Relaxed structures: Nb2Co3Sn

The outermost plane of Co on both faces of a (10-10) film of Nb2Co3Sn was replaced by Ni, Rh or Pt. The film has 24 atoms in its cell. They relaxed, at the in-plane lattice that an earlier step gave it.

A (10-10) film of Nb2Co3Sn, about 9 Å thick (on the ordered crystal's own axes), relaxed in PBEsol:
24
Lattice="4.9768 0 0 0 7.7676 0 0 0 20.3939" pbc="T T F"
Co 2.488 1.942 6.515
Nb 0 0.756 6.732
Nb 0 3.128 6.732
Co 1.05 5.826 7.571
Co 3.927 5.826 7.571
Sn 2.488 3.911 7.912
Sn 2.488 7.741 7.912
Co 1.194 1.942 8.788
Co 3.783 1.942 8.788
Nb 0 4.349 9.499
Nb 0 7.303 9.499
Co 2.488 5.826 9.61
Co 0 1.942 10.784
Nb 2.488 0.465 10.895
Nb 2.488 3.419 10.895
Co 1.295 5.826 11.606
Co 3.682 5.826 11.606
Sn 0 0.027 12.482
Sn 0 3.857 12.482
Co 1.438 1.942 12.823
Co 3.539 1.942 12.823
Nb 2.488 4.64 13.662
Nb 2.488 7.012 13.662
Co 0 5.826 13.879

A (10-10) film of Nb2Co3Sn, about 9 Å thick (on the ordered crystal's own axes), relaxed in r2SCAN:
24
Lattice="4.9768 0 0 0 7.7676 0 0 0 20.3939" pbc="T T F"
Co 2.488 1.942 6.503
Nb 0 0.758 6.685
Nb 0 3.125 6.685
Co 1.043 5.826 7.55
Co 3.933 5.826 7.55
Sn 2.488 3.917 7.9
Sn 2.488 7.735 7.9
Co 1.197 1.942 8.776
Co 3.78 1.942 8.776
Nb 0 4.348 9.497
Nb 0 7.304 9.497
Co 2.488 5.826 9.61
Co 0 1.942 10.784
Nb 2.488 0.464 10.897
Nb 2.488 3.42 10.897
Co 1.291 5.826 11.618
Co 3.685 5.826 11.618
Sn 0 0.033 12.494
Sn 0 3.851 12.494
Co 1.445 1.942 12.844
Co 3.532 1.942 12.844
Nb 2.488 4.642 13.709
Nb 2.488 7.009 13.709
Co 0 5.826 13.891

A (10-10) film of Nb2Co3Sn, about 9 Å thick (on the ordered crystal's own axes), with Ni for the outermost Co, relaxed in PBEsol:
24
Lattice="4.9768 0 0 0 7.7676 0 0 0 20.3651" pbc="T T F"
Ni 2.488 1.942 6.484
Nb 0 0.76 6.742
Nb 0 3.124 6.742
Co 1.055 5.826 7.542
Co 3.922 5.826 7.542
Sn 2.488 3.904 7.894
Sn 2.488 7.748 7.894
Co 1.192 1.942 8.799
Co 3.785 1.942 8.799
Nb 0 4.346 9.474
Nb 0 7.306 9.474
Co 2.488 5.826 9.583
Co 0 1.942 10.782
Nb 2.488 0.462 10.891
Nb 2.488 3.422 10.891
Co 1.297 5.826 11.566
Co 3.68 5.826 11.566
Sn 0 0.02 12.471
Sn 0 3.864 12.471
Co 1.433 1.942 12.824
Co 3.544 1.942 12.824
Nb 2.488 4.644 13.623
Nb 2.488 7.008 13.623
Ni 0 5.826 13.881

A (10-10) film of Nb2Co3Sn, about 9 Å thick (on the ordered crystal's own axes), with Ni for the outermost Co, relaxed in r2SCAN:
24
Lattice="4.9768 0 0 0 7.7676 0 0 0 20.3651" pbc="T T F"
Ni 2.488 1.942 6.478
Nb 0 0.77 6.692
Nb 0 3.113 6.692
Co 1.051 5.826 7.527
Co 3.926 5.826 7.527
Sn 2.488 3.909 7.881
Sn 2.488 7.743 7.881
Co 1.194 1.942 8.79
Co 3.783 1.942 8.79
Nb 0 4.35 9.467
Nb 0 7.302 9.467
Co 2.488 5.826 9.583
Co 0 1.942 10.782
Nb 2.488 0.466 10.898
Nb 2.488 3.418 10.898
Co 1.294 5.826 11.575
Co 3.683 5.826 11.575
Sn 0 0.025 12.484
Sn 0 3.859 12.484
Co 1.438 1.942 12.838
Co 3.539 1.942 12.838
Nb 2.488 4.654 13.673
Nb 2.488 6.997 13.673
Ni 0 5.826 13.887

A (10-10) film of Nb2Co3Sn, about 9 Å thick (on the ordered crystal's own axes), with Rh for the outermost Co, relaxed in PBEsol:
24
Lattice="4.9768 0 0 0 7.7676 0 0 0 20.3651" pbc="T T F"
Rh 2.488 1.942 6.345
Nb 0 0.725 6.7
Nb 0 3.159 6.7
Co 1.052 5.826 7.545
Co 3.924 5.826 7.545
Sn 2.488 3.921 7.942
Sn 2.488 7.73 7.942
Co 1.184 1.942 8.742
Co 3.792 1.942 8.742
Nb 0 4.358 9.477
Nb 0 7.293 9.477
Co 2.488 5.826 9.628
Co 0 1.942 10.737
Nb 2.488 0.474 10.888
Nb 2.488 3.41 10.888
Co 1.304 5.826 11.623
Co 3.673 5.826 11.623
Sn 0 0.037 12.423
Sn 0 3.847 12.423
Co 1.436 1.942 12.82
Co 3.541 1.942 12.82
Nb 2.488 4.609 13.665
Nb 2.488 7.042 13.665
Rh 0 5.826 14.021

A (10-10) film of Nb2Co3Sn, about 9 Å thick (on the ordered crystal's own axes), with Rh for the outermost Co, relaxed in r2SCAN:
24
Lattice="4.9768 0 0 0 7.7676 0 0 0 20.3651" pbc="T T F"
Rh 2.488 1.942 6.321
Nb 0 0.723 6.65
Nb 0 3.161 6.65
Co 1.048 5.826 7.528
Co 3.929 5.826 7.528
Sn 2.488 3.922 7.932
Sn 2.488 7.729 7.932
Co 1.182 1.942 8.728
Co 3.794 1.942 8.728
Nb 0 4.354 9.479
Nb 0 7.297 9.479
Co 2.488 5.826 9.63
Co 0 1.942 10.735
Nb 2.488 0.47 10.887
Nb 2.488 3.414 10.887
Co 1.306 5.826 11.637
Co 3.671 5.826 11.637
Sn 0 0.039 12.433
Sn 0 3.845 12.433
Co 1.441 1.942 12.837
Co 3.536 1.942 12.837
Nb 2.488 4.607 13.715
Nb 2.488 7.045 13.715
Rh 0 5.826 14.044

A (10-10) film of Nb2Co3Sn, about 9 Å thick (on the ordered crystal's own axes), with Pt for the outermost Co, relaxed in PBEsol:
24
Lattice="4.9768 0 0 0 7.7676 0 0 0 20.3651" pbc="T T F"
Pt 2.488 1.942 6.274
Nb 0 0.701 6.696
Nb 0 3.183 6.696
Co 1.059 5.826 7.547
Co 3.918 5.826 7.547
Sn 2.488 3.92 7.956
Sn 2.488 7.732 7.956
Co 1.173 1.942 8.734
Co 3.804 1.942 8.734
Nb 0 4.36 9.477
Nb 0 7.291 9.477
Co 2.488 5.826 9.64
Co 0 1.942 10.725
Nb 2.488 0.476 10.889
Nb 2.488 3.407 10.889
Co 1.316 5.826 11.631
Co 3.661 5.826 11.631
Sn 0 0.036 12.409
Sn 0 3.848 12.409
Co 1.429 1.942 12.818
Co 3.547 1.942 12.818
Nb 2.488 4.585 13.669
Nb 2.488 7.066 13.669
Pt 0 5.826 14.091

A (10-10) film of Nb2Co3Sn, about 9 Å thick (on the ordered crystal's own axes), with Pt for the outermost Co, relaxed in r2SCAN:
24
Lattice="4.9768 0 0 0 7.7676 0 0 0 20.3651" pbc="T T F"
Pt 2.488 1.942 6.247
Nb 0 0.698 6.641
Nb 0 3.186 6.641
Co 1.055 5.826 7.53
Co 3.922 5.826 7.53
Sn 2.488 3.922 7.943
Sn 2.488 7.729 7.943
Co 1.173 1.942 8.717
Co 3.804 1.942 8.717
Nb 0 4.356 9.475
Nb 0 7.295 9.475
Co 2.488 5.826 9.646
Co 0 1.942 10.72
Nb 2.488 0.472 10.89
Nb 2.488 3.412 10.89
Co 1.315 5.826 11.648
Co 3.661 5.826 11.648
Sn 0 0.038 12.422
Sn 0 3.846 12.422
Co 1.434 1.942 12.835
Co 3.543 1.942 12.835
Nb 2.488 4.582 13.724
Nb 2.488 7.069 13.724
Pt 0 5.826 14.118
